Relaxed structures from a DFT study of F at the coincidence interface of Cu(111) with O-terminated α-quartz SiO2(0001)

They can include metastable forms and reference structures, such as a clean host or a free molecule. Learned potentials proposed many of the starting structures, and made any amorphous part.

A periodic cell (Cu86FO36Si15), relaxed in r2SCAN with the first 21 atoms held:
138
Lattice="7.585 4.3792 0 -7.585 4.3792 0 0.9284 1.6236 25.1475" pbc="T T T"
Si -5.202 5.273 21.644
Si -0.145 5.273 21.644
Si 4.911 5.273 21.644
O -0.626 3.957 22.442
O 4.431 3.957 22.442
O 1.903 8.336 22.442
O -5.014 6.44 22.781
O 0.042 6.44 22.781
O 5.099 6.44 22.781
Cu -2.304 3.803 23.806
Cu 2.752 3.803 23.806
Cu 0.224 8.182 23.806
Cu 0.218 3.717 24.172
Cu -6.228 5.935 24.248
Cu -3.625 5.899 24.156
Cu -1.172 5.935 24.248
Cu 1.432 5.899 24.156
Cu 3.885 5.936 24.248
Cu 6.489 5.899 24.156
Cu -2.31 8.096 24.172
Cu 2.747 8.097 24.172
Cu -2.043 1.407 1.006
Cu 0.514 1.425 1.019
Cu -3.314 3.568 0.99
Cu 1.742 3.569 0.99
Cu -4.57 5.786 1.008
Cu -2.012 5.806 1.018
Cu 0.487 5.785 1.007
Cu 3.042 5.803 1.019
Cu -0.786 7.947 0.991
Cu -5.823 3.579 1.074
Cu -0.767 3.58 1.072
Cu 4.291 3.58 1.073
Cu -2.043 2.867 3.087
Cu 0.504 2.869 3.105
Cu 3.014 2.867 3.087
Cu -5.823 5.061 3.087
Cu -3.297 5.054 3.072
Cu -0.767 5.062 3.083
Cu 1.76 5.054 3.073
Cu 4.291 5.062 3.084
Cu 6.816 5.055 3.074
Cu -2.024 7.247 3.107
Cu 0.485 7.246 3.089
Cu 3.033 7.248 3.106
Cu -0.78 2.146 5.137
Cu -2.033 4.334 5.141
Cu 3.021 4.336 5.14
Cu -3.297 6.524 5.138
Cu 1.755 6.515 5.138
Cu 0.49 8.712 5.147
Cu 1.763 2.146 5.163
Cu -4.559 4.337 5.159
Cu 0.496 4.343 5.155
Cu 5.551 4.336 5.159
Cu -0.768 6.523 5.164
Cu 4.296 6.52 5.163
Cu 0.436 1.449 7.16
Cu -3.279 3.605 7.227
Cu -0.773 3.615 7.2
Cu 1.765 3.626 7.227
Cu 4.282 3.613 7.208
Cu -4.502 5.832 7.199
Cu -2.033 5.791 7.206
Cu 3.03 5.791 7.2
Cu 1.756 7.922 7.166
Cu -0.768 7.989 7.239
Cu 0.492 5.807 7.252
Cu 5.559 5.793 7.253
F -5.829 5.068 8.699
Cu 0.457 2.902 9.239
Cu 3.026 7.212 9.241
Cu -2.034 7.258 9.246
Cu -2.019 2.882 9.334
Cu 3.061 2.911 9.341
Cu 4.269 5.048 9.264
Cu -3.247 5.085 9.341
Cu -0.795 5.062 9.261
Cu 1.771 5.076 9.328
Cu 6.844 5.083 9.376
Cu 0.52 7.272 9.376
Cu 1.676 2.033 11.149
Cu -4.698 4.326 11.148
Cu 0.411 4.314 11.225
Cu 5.464 4.315 11.242
Cu -0.841 6.457 11.241
Cu 4.224 6.463 11.229
Cu -0.807 2.118 11.468
Cu -2.121 4.285 11.452
Cu 2.944 4.276 11.454
Cu -3.387 6.481 11.461
Cu 1.711 6.514 11.457
Cu 0.38 8.636 11.526
Cu 1.047 3.191 13.286
Cu -1.48 7.596 13.336
Cu 3.539 7.606 13.281
O -2.468 4.118 13.435
O 2.608 4.111 13.44
O -0.525 2.279 13.478
O 2 6.646 13.466
O -3.039 6.662 13.466
O 0.085 8.491 13.523
Si -2.683 5.391 14.405
Si 2.376 5.384 14.408
Si 7.431 5.415 14.445
O 1.214 1.432 15.232
O -1.315 5.762 15.204
O 3.736 5.763 15.212
O -3.854 5.049 15.47
O 1.208 5.033 15.475
O 6.268 5.079 15.518
Si -5.229 5.318 16.269
Si -0.175 5.303 16.259
Si 4.869 5.323 16.28
O 1.899 8.308 16.946
O -0.629 3.921 16.953
O 4.437 3.931 16.967
O 0.02 6.482 17.339
O -5.021 6.477 17.365
O 5.043 6.503 17.362
Si -1.574 3.214 18.063
Si 3.496 3.213 18.071
Si 0.96 7.587 18.053
O -2.51 4.337 18.741
O 2.54 4.323 18.742
O 0.014 8.698 18.737
O -0.623 2.483 19.139
O 1.912 6.867 19.136
O -3.139 6.881 19.16
Si 2.391 5.497 19.85
Si 7.447 5.491 19.848
Si -2.664 5.502 19.856
O -6.29 5.751 20.54
O -1.23 5.758 20.545
O 3.824 5.755 20.542
O -3.768 5.027 20.928
O 1.288 5.03 20.927
O 6.344 5.025 20.926

A slab (Cu86O36Si15), relaxed in r2SCAN with the first 21 atoms held:
137
Lattice="7.585 4.3792 0 -7.585 4.3792 0 0 0 38.24" pbc="T T F"
Si -5.202 5.273 15.037
Si -0.145 5.273 15.037
Si 4.911 5.273 15.037
O -5.682 3.957 15.834
O -0.626 3.957 15.834
O 4.431 3.957 15.834
O -2.486 2.061 16.173
O 2.571 2.061 16.173
O 0.042 6.44 16.173
Cu -2.304 3.803 17.198
Cu 2.752 3.803 17.198
Cu 0.224 8.182 17.198
Cu -1.096 1.52 17.548
Cu -3.624 5.899 17.548
Cu 1.432 5.899 17.548
Cu 1.357 1.556 17.64
Cu -4.838 3.717 17.564
Cu 0.219 3.717 17.564
Cu 5.275 3.717 17.564
Cu -1.172 5.935 17.64
Cu 3.885 5.936 17.64
O -0.528 1.844 6.5
O -3.057 6.224 6.501
O 2 6.224 6.501
O -0.758 3.023 7.577
O 4.298 3.023 7.577
O 1.77 7.403 7.577
Si -0.221 1.567 8.065
Si -2.749 5.946 8.065
Si 2.307 5.946 8.065
O 1.271 1.399 8.597
O -1.257 5.779 8.596
O 3.799 5.779 8.596
O -3.754 5.069 8.972
O 1.302 5.069 8.971
O 6.359 5.069 8.971
Si -5.202 5.304 9.662
Si -0.146 5.304 9.662
Si 4.911 5.305 9.662
O -5.661 3.916 10.355
O -0.604 3.916 10.355
O 4.452 3.917 10.355
O -2.516 2.097 10.771
O 2.54 2.098 10.771
O 0.012 6.476 10.771
Si -1.569 3.214 11.453
Si 3.488 3.214 11.453
Si 0.96 7.593 11.453
O -2.507 4.337 12.132
O 2.55 4.337 12.132
O 0.021 8.716 12.132
O -0.623 2.502 12.555
O -3.151 6.881 12.554
O 1.905 6.881 12.555
Si -0.139 1.123 13.242
Si -2.667 5.503 13.242
Si 2.389 5.503 13.242
O 1.289 1.38 13.949
O -1.239 5.76 13.949
O 3.817 5.76 13.95
O -3.767 5.027 14.327
O 1.29 5.027 14.327
O 6.346 5.027 14.327
Cu 0.137 0.811 19.53
Cu -1.118 3.029 19.549
Cu 3.939 3.027 19.55
Cu -2.39 5.19 19.532
Cu 2.666 5.189 19.531
Cu -3.618 3.046 19.563
Cu 1.437 3.046 19.562
Cu -4.899 5.201 19.614
Cu 0.159 5.201 19.615
Cu 5.214 5.2 19.614
Cu -1.091 7.426 19.562
Cu 1.41 7.407 19.55
Cu -2.374 2.299 21.626
Cu 0.152 2.294 21.619
Cu 2.681 2.301 21.627
Cu -6.18 4.486 21.627
Cu -3.632 4.488 21.647
Cu -1.121 4.485 21.63
Cu 3.935 4.483 21.63
Cu -2.374 6.674 21.62
Cu 0.153 6.68 21.627
Cu 2.681 6.671 21.616
Cu 1.424 4.485 21.651
Cu 6.48 4.488 21.65
Cu -1.11 1.573 23.703
Cu 1.418 1.569 23.692
Cu -4.904 3.758 23.682
Cu -2.368 3.756 23.699
Cu 0.152 3.758 23.695
Cu 2.686 3.753 23.708
Cu 5.21 3.758 23.695
Cu -1.106 5.949 23.696
Cu 3.949 5.945 23.689
Cu -3.637 5.952 23.695
Cu 1.419 5.951 23.696
Cu 0.156 8.137 23.703
Cu -3.636 3.028 25.741
Cu 0.155 0.842 25.766
Cu -1.108 3.032 25.773
Cu 1.418 3.027 25.765
Cu 3.951 3.028 25.771
Cu -4.902 5.22 25.753
Cu -2.368 5.22 25.755
Cu 0.158 5.219 25.768
Cu 2.686 5.218 25.756
Cu 5.211 5.219 25.769
Cu -1.106 7.411 25.765
Cu 1.42 7.411 25.759
Cu -2.374 2.307 27.829
Cu 0.164 2.303 27.832
Cu 2.691 2.303 27.831
Cu -6.161 4.494 27.821
Cu -3.629 4.489 27.799
Cu -1.104 4.494 27.831
Cu 1.43 4.491 27.822
Cu 3.951 4.49 27.831
Cu 6.483 4.49 27.83
Cu -2.363 6.677 27.821
Cu 0.161 6.68 27.832
Cu 2.693 6.682 27.801
Cu -4.925 3.779 29.826
Cu -1.088 1.564 29.866
Cu 1.43 1.583 29.889
Cu -2.341 3.751 29.882
Cu 0.165 3.754 29.867
Cu 2.688 3.778 29.899
Cu 5.226 3.76 29.867
Cu -1.118 5.943 29.899
Cu 1.397 5.931 29.869
Cu 3.976 5.931 29.877
Cu -3.627 5.989 29.865
Cu 0.154 8.132 29.887
Cu -3.678 4.471 31.717
Cu 2.703 6.741 31.716

A slab (Cu87FO36Si15), relaxed in r2SCAN with the first 21 atoms held:
139
Lattice="7.585 4.3792 0 -7.585 4.3792 0 0 0 38.24" pbc="T T F"
Si -5.202 5.273 15.037
Si -0.145 5.273 15.037
Si 4.911 5.273 15.037
O -5.682 3.957 15.834
O -0.626 3.957 15.834
O 4.431 3.957 15.834
O -2.486 2.061 16.173
O 2.571 2.061 16.173
O 0.042 6.44 16.173
Cu -2.304 3.803 17.198
Cu 2.752 3.803 17.198
Cu 0.224 8.182 17.198
Cu -1.096 1.52 17.548
Cu -3.625 5.899 17.548
Cu 1.432 5.899 17.548
Cu 1.357 1.556 17.64
Cu -4.838 3.718 17.564
Cu 0.218 3.717 17.564
Cu 5.275 3.717 17.564
Cu -1.172 5.935 17.64
Cu 3.885 5.936 17.64
O -0.529 1.847 6.508
O -3.056 6.226 6.507
O 2.001 6.223 6.506
O -0.757 3.025 7.585
O 4.3 3.025 7.584
O 1.771 7.402 7.582
Si -0.22 1.568 8.072
Si -2.748 5.947 8.071
Si 2.309 5.947 8.071
O 1.273 1.4 8.601
O -1.255 5.781 8.602
O 3.801 5.781 8.602
O -3.752 5.071 8.979
O 1.305 5.071 8.979
O 6.361 5.07 8.979
Si -5.201 5.305 9.667
Si -0.144 5.305 9.667
Si 4.912 5.305 9.667
O -5.66 3.916 10.358
O -0.603 3.916 10.358
O 4.453 3.916 10.358
O -2.516 2.097 10.778
O 2.54 2.097 10.777
O 0.012 6.476 10.778
Si -1.569 3.216 11.456
Si 3.487 3.216 11.456
Si 0.959 7.595 11.456
O -2.508 4.342 12.13
O 2.548 4.342 12.131
O 0.02 8.721 12.13
O -0.625 2.506 12.56
O -3.153 6.885 12.56
O 1.903 6.885 12.561
Si -0.14 1.126 13.244
Si -2.668 5.505 13.244
Si 2.389 5.505 13.244
O 1.289 1.381 13.95
O -1.238 5.76 13.949
O 3.818 5.76 13.949
O -3.767 5.026 14.327
O 1.29 5.026 14.328
O 6.346 5.026 14.327
Cu 0.137 0.807 19.53
Cu -1.119 3.026 19.549
Cu -2.391 5.186 19.531
Cu 2.665 5.185 19.53
Cu -3.62 3.043 19.563
Cu 1.435 3.042 19.562
Cu 3.94 3.023 19.55
Cu -4.899 5.197 19.615
Cu 0.159 5.196 19.615
Cu 5.213 5.196 19.614
Cu -1.092 7.423 19.563
Cu 1.41 7.404 19.55
Cu -2.377 2.293 21.625
Cu 0.148 2.287 21.621
Cu 2.68 2.294 21.624
Cu -6.182 4.479 21.628
Cu -3.632 4.481 21.648
Cu -1.121 4.48 21.632
Cu 3.932 4.475 21.633
Cu -2.374 6.667 21.621
Cu 0.152 6.673 21.624
Cu 2.68 6.664 21.617
Cu 1.424 4.477 21.652
Cu 6.477 4.483 21.652
Cu -1.118 1.566 23.707
Cu 1.415 1.562 23.691
Cu -4.906 3.748 23.68
Cu -2.37 3.747 23.701
Cu 0.151 3.748 23.696
Cu 2.683 3.739 23.713
Cu 5.207 3.748 23.696
Cu -3.638 5.944 23.694
Cu -1.104 5.942 23.701
Cu 1.416 5.939 23.694
Cu 3.947 5.935 23.691
Cu 0.152 8.126 23.702
Cu -3.638 3.017 25.741
Cu -4.903 5.209 25.743
Cu 1.419 7.397 25.748
Cu 0.147 0.833 25.758
Cu -1.11 3.025 25.78
Cu 1.411 3.014 25.774
Cu 3.953 3.015 25.78
Cu -2.366 5.213 25.756
Cu 0.16 5.205 25.775
Cu 2.683 5.2 25.757
Cu 5.204 5.204 25.776
Cu -1.11 7.404 25.774
Cu -2.381 2.294 27.82
Cu 0.146 2.285 27.848
Cu 2.685 2.278 27.818
Cu -6.167 4.482 27.796
Cu -3.629 4.481 27.794
Cu -1.103 4.491 27.845
Cu 1.432 4.469 27.846
Cu 3.941 4.469 27.847
Cu 6.477 4.491 27.848
Cu -2.358 6.664 27.845
Cu 0.167 6.674 27.818
Cu 2.687 6.662 27.794
Cu -4.898 3.747 29.802
Cu -1.139 1.576 29.916
Cu 1.397 1.573 29.884
Cu 0.157 3.747 29.884
Cu 2.685 3.711 29.917
Cu 5.213 3.747 29.884
Cu -2.342 3.762 29.88
Cu 1.418 5.907 29.878
Cu 3.95 5.906 29.881
Cu -3.61 5.955 29.877
Cu -1.078 5.954 29.913
Cu 0.132 8.138 29.886
Cu -3.616 3.008 31.753
Cu -4.889 5.219 31.752
Cu 1.426 7.386 31.753
F -4.885 3.754 33.19

A slab (Cu86FO36Si15), relaxed in r2SCAN with the first 21 atoms held:
138
Lattice="7.585 4.3792 0 -7.585 4.3792 0 0 0 38.24" pbc="T T F"
Si -5.202 5.273 15.037
Si -0.145 5.273 15.037
Si 4.911 5.273 15.037
O -5.682 3.957 15.834
O -0.626 3.957 15.834
O 4.431 3.957 15.834
O -2.486 2.061 16.173
O 2.571 2.061 16.173
O 0.042 6.44 16.173
Cu -2.304 3.803 17.198
Cu 2.752 3.803 17.198
Cu 0.224 8.182 17.198
Cu -1.096 1.52 17.548
Cu -3.625 5.899 17.548
Cu 1.432 5.899 17.548
Cu 1.357 1.556 17.64
Cu -4.838 3.718 17.564
Cu 0.218 3.717 17.564
Cu 5.275 3.717 17.564
Cu -1.172 5.935 17.64
Cu 3.885 5.936 17.64
O -0.526 1.843 6.501
O -3.057 6.223 6.502
O 2.001 6.223 6.502
O -0.755 3.022 7.578
O 4.301 3.022 7.579
O 1.773 7.402 7.579
Si -0.218 1.565 8.065
Si -2.747 5.945 8.066
Si 2.31 5.945 8.066
O 1.274 1.397 8.596
O -1.254 5.776 8.593
O 3.803 5.777 8.595
O -3.751 5.069 8.974
O 1.305 5.069 8.974
O 6.362 5.068 8.972
Si -5.2 5.304 9.663
Si -0.144 5.305 9.662
Si 4.913 5.304 9.662
O -5.658 3.917 10.357
O -0.602 3.918 10.357
O 4.454 3.917 10.356
O -2.515 2.098 10.77
O 2.541 2.099 10.77
O 0.012 6.48 10.769
Si -1.568 3.215 11.453
Si 3.489 3.214 11.453
Si 0.96 7.594 11.453
O -2.508 4.337 12.132
O 2.55 4.337 12.133
O 0.022 8.717 12.132
O -0.623 2.502 12.555
O -3.151 6.881 12.555
O 1.903 6.88 12.555
Si -0.139 1.124 13.243
Si -2.667 5.502 13.242
Si 2.389 5.503 13.243
O 1.289 1.38 13.95
O -1.239 5.759 13.949
O 3.817 5.76 13.95
O -3.767 5.027 14.327
O 1.29 5.026 14.327
O 6.346 5.027 14.326
Cu 0.137 0.808 19.529
Cu -1.119 3.024 19.548
Cu 3.937 3.026 19.547
Cu -2.392 5.186 19.53
Cu 2.664 5.185 19.528
Cu -3.621 3.042 19.565
Cu 1.434 3.044 19.565
Cu -4.9 5.197 19.614
Cu 0.158 5.199 19.615
Cu 5.215 5.196 19.614
Cu -1.089 7.424 19.562
Cu 1.413 7.403 19.554
Cu -2.375 2.291 21.628
Cu 0.149 2.288 21.62
Cu 2.679 2.297 21.623
Cu -6.179 4.482 21.632
Cu -3.634 4.48 21.645
Cu -1.123 4.479 21.628
Cu 3.933 4.479 21.629
Cu -2.375 6.669 21.611
Cu 0.155 6.675 21.631
Cu 2.683 6.663 21.624
Cu 1.422 4.485 21.653
Cu 6.484 4.483 21.652
Cu -1.11 1.562 23.708
Cu 1.417 1.568 23.693
Cu -4.904 3.746 23.685
Cu -2.374 3.744 23.697
Cu 0.148 3.754 23.69
Cu 2.682 3.752 23.702
Cu 5.215 3.751 23.682
Cu -3.64 5.946 23.683
Cu -1.108 5.943 23.69
Cu 1.42 5.948 23.712
Cu 3.953 5.933 23.704
Cu 0.164 8.129 23.713
Cu 3.952 3.027 25.737
Cu -4.907 5.206 25.738
Cu -2.378 5.206 25.74
Cu 0.165 0.833 25.776
Cu -3.642 3.01 25.758
Cu -1.113 3.022 25.76
Cu 1.409 3.04 25.762
Cu 0.156 5.22 25.768
Cu 2.686 5.214 25.779
Cu 5.224 5.194 25.785
Cu -1.096 7.404 25.758
Cu 1.431 7.404 25.795
Cu -2.372 2.284 27.808
Cu 0.151 2.302 27.817
Cu 2.674 2.299 27.757
Cu -3.648 4.462 27.8
Cu -1.109 4.484 27.805
Cu 3.948 4.464 27.832
Cu -2.358 6.676 27.769
Cu -6.146 4.482 27.874
Cu 1.417 4.506 27.864
Cu 6.504 4.466 27.865
Cu 0.167 6.677 27.856
Cu 2.686 6.681 27.881
Cu -3.639 5.976 29.716
Cu -2.342 3.709 29.847
Cu -1.112 1.561 29.866
Cu 1.389 1.611 29.853
Cu 0.137 3.75 29.902
Cu 5.2 3.735 29.895
Cu 2.677 3.761 29.891
Cu -1.125 5.92 29.856
Cu 1.424 5.887 29.93
Cu 3.982 5.918 29.851
Cu 0.107 8.163 29.931
Cu -4.807 3.823 29.994
F 1.414 7.384 31.326
Cu 2.86 2.135 31.695
Cu -2.627 5.238 31.667

A slab (Cu86O36Si15), relaxed in r2SCAN with the first 21 atoms held:
137
Lattice="7.585 4.3792 0 -7.585 4.3792 0 0 0 38.24" pbc="T T F"
Si -5.202 5.273 15.037
Si -0.145 5.273 15.037
Si 4.911 5.273 15.037
O -5.682 3.957 15.834
O -0.626 3.957 15.834
O 4.431 3.957 15.834
O -2.486 2.061 16.173
O 2.571 2.061 16.173
O 0.042 6.44 16.173
Cu -2.304 3.803 17.198
Cu 2.752 3.803 17.198
Cu 0.224 8.182 17.198
Cu -1.096 1.52 17.548
Cu -3.624 5.899 17.548
Cu 1.432 5.899 17.548
Cu 1.357 1.556 17.64
Cu -4.838 3.717 17.564
Cu 0.219 3.717 17.564
Cu 5.275 3.717 17.564
Cu -1.172 5.935 17.64
Cu 3.885 5.936 17.64
O -0.529 1.843 6.505
O -3.057 6.222 6.505
O 2 6.22 6.505
O -0.758 3.023 7.58
O 4.299 3.023 7.58
O 1.771 7.401 7.578
Si -0.22 1.567 8.07
Si -2.748 5.946 8.07
Si 2.308 5.946 8.069
O 1.272 1.401 8.601
O -1.256 5.78 8.601
O 3.801 5.78 8.601
O -3.753 5.07 8.978
O 1.304 5.07 8.978
O 6.361 5.07 8.978
Si -5.202 5.304 9.666
Si -0.145 5.304 9.666
Si 4.911 5.304 9.666
O -5.661 3.915 10.356
O -0.605 3.915 10.356
O 4.452 3.915 10.356
O -2.517 2.096 10.777
O 2.539 2.096 10.777
O 0.011 6.475 10.777
Si -1.569 3.215 11.455
Si 3.487 3.215 11.455
Si 0.959 7.594 11.455
O -2.507 4.341 12.13
O 2.549 4.341 12.13
O 0.021 8.72 12.13
O -0.623 2.505 12.558
O -3.152 6.884 12.558
O 1.905 6.884 12.558
Si -0.14 1.125 13.242
Si -2.668 5.504 13.242
Si 2.389 5.504 13.242
O 1.29 1.38 13.949
O -1.239 5.759 13.949
O 3.818 5.759 13.949
O -3.768 5.026 14.325
O 1.289 5.027 14.326
O 6.346 5.026 14.326
Cu 0.138 0.812 19.531
Cu -1.117 3.03 19.549
Cu 3.941 3.028 19.55
Cu -2.389 5.191 19.532
Cu 2.666 5.19 19.53
Cu -3.617 3.047 19.562
Cu 1.439 3.047 19.561
Cu -4.898 5.203 19.615
Cu 0.159 5.201 19.615
Cu 5.215 5.201 19.614
Cu -1.089 7.427 19.562
Cu 1.411 7.408 19.55
Cu -2.373 2.301 21.627
Cu 0.153 2.296 21.617
Cu 2.683 2.303 21.626
Cu -6.178 4.487 21.628
Cu -3.629 4.488 21.647
Cu -1.119 4.486 21.632
Cu 3.936 4.485 21.631
Cu -2.371 6.675 21.617
Cu 0.156 6.681 21.627
Cu 2.684 6.673 21.615
Cu 1.427 4.487 21.65
Cu 6.482 4.489 21.651
Cu -1.108 1.576 23.701
Cu 1.421 1.573 23.688
Cu -4.901 3.758 23.682
Cu -2.368 3.758 23.704
Cu 0.156 3.759 23.695
Cu 2.688 3.757 23.71
Cu 5.212 3.759 23.695
Cu 3.95 5.948 23.692
Cu -3.633 5.956 23.691
Cu -1.103 5.951 23.695
Cu 1.423 5.952 23.695
Cu 0.16 8.137 23.703
Cu -4.897 5.223 25.741
Cu 0.159 0.846 25.756
Cu -3.635 3.029 25.753
Cu -1.105 3.034 25.772
Cu 1.421 3.03 25.767
Cu 3.954 3.031 25.773
Cu -2.366 5.226 25.756
Cu 0.162 5.222 25.767
Cu 2.688 5.221 25.766
Cu 5.213 5.222 25.767
Cu -1.104 7.413 25.766
Cu 1.426 7.409 25.759
Cu -2.363 2.306 27.833
Cu 0.163 2.304 27.832
Cu 2.692 2.298 27.826
Cu -6.154 4.497 27.802
Cu -3.63 4.497 27.8
Cu -1.102 4.5 27.823
Cu 1.428 4.496 27.829
Cu 3.958 4.497 27.831
Cu 6.488 4.499 27.822
Cu -2.361 6.683 27.83
Cu 0.162 6.686 27.831
Cu 2.694 6.682 27.822
Cu -4.892 3.731 29.829
Cu -1.087 1.567 29.898
Cu 1.423 1.606 29.878
Cu -2.331 3.751 29.87
Cu 0.166 3.773 29.867
Cu 2.692 3.783 29.866
Cu 5.216 3.773 29.866
Cu -1.115 5.946 29.899
Cu -3.625 5.987 29.874
Cu 1.416 5.955 29.884
Cu 3.967 5.954 29.888
Cu 0.131 8.13 29.87
Cu -6.103 4.479 31.716
Cu -3.677 4.487 31.716

A slab (Cu86FO36Si15), relaxed in r2SCAN with the first 21 atoms held:
138
Lattice="7.585 4.3792 0 -7.585 4.3792 0 0 0 38.24" pbc="T T F"
Si -5.202 5.273 15.037
Si -0.145 5.273 15.037
Si 4.911 5.273 15.037
O -5.682 3.957 15.834
O -0.626 3.957 15.834
O 4.431 3.957 15.834
O -2.486 2.061 16.173
O 2.571 2.061 16.173
O 0.042 6.44 16.173
Cu -2.304 3.803 17.198
Cu 2.752 3.803 17.198
Cu 0.224 8.182 17.198
Cu -1.096 1.52 17.548
Cu -3.625 5.899 17.548
Cu 1.432 5.899 17.548
Cu 1.357 1.556 17.64
Cu -4.838 3.718 17.564
Cu 0.218 3.717 17.564
Cu 5.275 3.717 17.564
Cu -1.172 5.935 17.64
Cu 3.885 5.936 17.64
O -0.528 1.85 6.508
O -3.058 6.228 6.508
O 2 6.227 6.507
O -0.756 3.027 7.586
O 4.3 3.027 7.585
O 1.771 7.405 7.584
Si -0.219 1.569 8.071
Si -2.747 5.949 8.071
Si 2.309 5.949 8.071
O 1.273 1.4 8.6
O -1.254 5.78 8.599
O 3.802 5.782 8.601
O -3.751 5.072 8.979
O 1.305 5.072 8.979
O 6.361 5.071 8.977
Si -5.201 5.306 9.667
Si -0.144 5.306 9.666
Si 4.912 5.306 9.666
O -5.658 3.917 10.359
O -0.604 3.918 10.358
O 4.453 3.917 10.357
O -2.515 2.098 10.777
O 2.539 2.099 10.777
O 0.012 6.479 10.776
Si -1.569 3.216 11.456
Si 3.488 3.216 11.456
Si 0.959 7.596 11.456
O -2.508 4.341 12.131
O 2.549 4.342 12.131
O 0.021 8.722 12.13
O -0.623 2.507 12.56
O -3.152 6.885 12.559
O 1.903 6.885 12.56
Si -0.14 1.126 13.243
Si -2.668 5.505 13.244
Si 2.389 5.505 13.244
O 1.289 1.381 13.95
O -1.238 5.76 13.949
O 3.818 5.761 13.95
O -3.767 5.027 14.327
O 1.29 5.025 14.328
O 6.346 5.026 14.326
Cu 0.138 0.81 19.532
Cu -1.118 3.027 19.549
Cu -2.39 5.188 19.53
Cu 2.665 5.186 19.529
Cu 1.41 7.406 19.549
Cu -3.619 3.044 19.564
Cu 1.438 3.045 19.561
Cu 3.94 3.025 19.551
Cu -4.899 5.2 19.615
Cu 0.159 5.199 19.615
Cu 5.214 5.199 19.613
Cu -1.09 7.424 19.561
Cu -2.373 2.297 21.628
Cu 0.153 2.293 21.62
Cu 2.682 2.298 21.626
Cu -6.178 4.483 21.63
Cu -3.631 4.486 21.646
Cu -1.119 4.483 21.628
Cu 3.936 4.482 21.628
Cu -2.372 6.672 21.62
Cu 0.154 6.678 21.627
Cu 2.681 6.669 21.615
Cu 1.425 4.483 21.651
Cu 6.479 4.485 21.651
Cu -1.108 1.57 23.703
Cu 1.418 1.567 23.692
Cu 2.687 3.749 23.705
Cu -4.899 3.753 23.685
Cu -2.365 3.755 23.698
Cu 0.154 3.759 23.698
Cu 5.207 3.753 23.697
Cu -3.637 5.949 23.695
Cu -1.103 5.948 23.694
Cu 1.42 5.949 23.696
Cu 3.951 5.942 23.687
Cu 0.157 8.135 23.703
Cu -3.623 3.02 25.743
Cu -2.364 5.22 25.748
Cu 2.688 5.214 25.748
Cu 0.158 0.84 25.772
Cu -1.102 3.028 25.773
Cu 1.417 3.024 25.765
Cu 3.944 3.021 25.777
Cu -4.905 5.216 25.752
Cu 0.16 5.228 25.775
Cu 5.217 5.215 25.768
Cu -1.104 7.413 25.765
Cu 1.421 7.414 25.758
Cu -2.355 2.295 27.85
Cu 2.674 2.291 27.85
Cu -6.166 4.495 27.844
Cu -3.628 4.485 27.778
Cu -1.104 4.492 27.816
Cu 1.432 4.489 27.808
Cu 3.953 4.488 27.814
Cu -2.362 6.674 27.807
Cu 2.696 6.678 27.78
Cu 0.165 2.292 27.853
Cu 6.493 4.491 27.851
Cu 0.161 6.698 27.854
Cu 5.198 3.739 29.835
Cu -4.882 3.753 29.797
Cu 0.167 3.789 29.836
Cu -1.146 1.596 29.911
Cu 1.495 1.61 29.938
Cu -2.342 3.768 29.869
Cu 2.693 3.786 29.886
Cu -1.125 5.934 29.889
Cu 1.413 5.923 29.86
Cu 3.96 5.922 29.865
Cu -3.613 5.977 29.855
Cu 0.162 8.06 29.941
F 0.147 0.852 31.315
Cu -3.676 4.467 31.714
Cu 2.706 6.742 31.714
